Relaxed surfaces of Pb4Re6O19 (I23)

Miller indices refer to the conventional cell with roughly a = 9.2 Å. A slab's termination, or an adsorbate's site, needn't be the most stable one. Unless it was free, the lattice is the bulk crystal's, which may come from another functional.

A (100) slab with N added as an adsorbate (1 N, 38 O, 8 Pb and 12 Re atoms), relaxed in RPBE with the first 32 atoms held:
59
Lattice="9.421 0 0 0 9.421 0 0 0 23.1004" pbc="T T F"
O 0.006 3.327 5.932
O 9.415 6.094 5.932
O 0 0 6.424
O 6.533 0.041 6.587
O 2.888 9.38 6.587
Pb 6.147 3.351 6.76
Pb 3.274 6.07 6.76
Re 4.71 0 7.037
Re 0.031 3.363 7.649
Re 9.39 6.058 7.649
O 4.709 1.718 7.771
O 4.712 7.703 7.771
Re 1.233 0.028 7.928
O 1.317 1.99 7.93
O 8.067 2.026 7.943
O 1.506 4.743 7.876
O 7.915 4.678 7.876
O 1.354 7.395 7.943
O 8.104 7.431 7.93
Re 8.188 9.393 7.928
O 4.71 4.71 7.982
O 2.696 0.024 9.367
Re 4.71 0 9.445
O 6.725 9.397 9.367
O 0 0 9.517
Pb 3.251 3.319 9.526
Pb 6.17 6.102 9.526
O 0.055 3.303 9.977
O 9.366 6.118 9.977
O 4.765 1.407 10.623
O 4.656 8.014 10.623
O 4.71 4.71 11.084
Pb 7.992 1.375 11.14
Pb 1.428 8.046 11.138
Re 0 4.709 11.19
O 7.553 4.661 11.415
O 1.865 4.761 11.417
O -0.001 -0.001 12.596
O 3.339 2.678 12.639
O 6.083 6.743 12.638
O 3.223 0.014 12.715
O 6.01 2.717 12.666
Re 3.424 4.744 12.723
Re 5.996 4.677 12.721
O 3.412 6.703 12.669
O 6.2 9.406 12.718
O 0.006 3.141 12.857
O 9.41 6.274 12.859
Re 4.73 1.345 12.967
Re 4.692 8.076 12.967
Pb 1.356 1.507 13.825
Pb 8.063 7.911 13.821
O 1.961 4.69 14.003
O 7.458 4.729 14.004
Re 9.42 4.706 14.126
O 4.711 4.71 14.169
O 4.694 1.404 14.672
O 4.729 8.019 14.673
N 0 4.698 15.806

A (100) slab (38 O, 8 Pb and 12 Re atoms), relaxed in RPBE with the first 32 atoms held:
58
Lattice="9.421 0 0 0 9.421 0 0 0 23.1004" pbc="T T F"
O 0.006 3.327 5.932
O 9.415 6.094 5.932
O 0 0 6.424
O 6.533 0.041 6.587
O 2.888 9.38 6.587
Pb 6.147 3.351 6.76
Pb 3.274 6.07 6.76
Re 4.71 0 7.037
Re 0.031 3.363 7.649
Re 9.39 6.058 7.649
O 4.709 1.718 7.771
O 4.712 7.703 7.771
Re 1.233 0.028 7.928
O 1.317 1.99 7.93
O 8.067 2.026 7.943
O 1.506 4.743 7.876
O 7.915 4.678 7.876
O 1.354 7.395 7.943
O 8.104 7.431 7.93
Re 8.188 9.393 7.928
O 4.71 4.71 7.982
O 2.696 0.024 9.367
Re 4.71 0 9.445
O 6.725 9.397 9.367
O 0 0 9.517
Pb 3.251 3.319 9.526
Pb 6.17 6.102 9.526
O 0.055 3.303 9.977
O 9.366 6.118 9.977
O 4.765 1.407 10.623
O 4.656 8.014 10.623
O 4.71 4.71 11.084
Pb 7.963 1.393 11.072
Pb 1.458 8.03 11.074
Re 0 4.711 11.156
O 2.014 4.735 11.233
O 7.407 4.686 11.233
O 0 0.001 12.617
O 3.205 0.032 12.723
O 3.356 2.684 12.656
O 6.027 2.72 12.67
Re 3.477 4.738 12.672
Re 5.944 4.683 12.672
O 3.394 6.7 12.67
O 6.064 6.737 12.657
O 6.215 9.389 12.723
O 0 2.994 12.827
O 0 6.429 12.829
Re 4.742 1.348 12.952
Re 4.678 8.073 12.952
Re 0 4.711 13.563
Pb 1.437 1.359 13.838
Pb 7.983 8.063 13.839
O 1.823 4.67 14.013
O 7.598 4.751 14.013
O 4.71 4.71 14.176
O 4.713 1.384 14.669
O 4.707 8.037 14.669
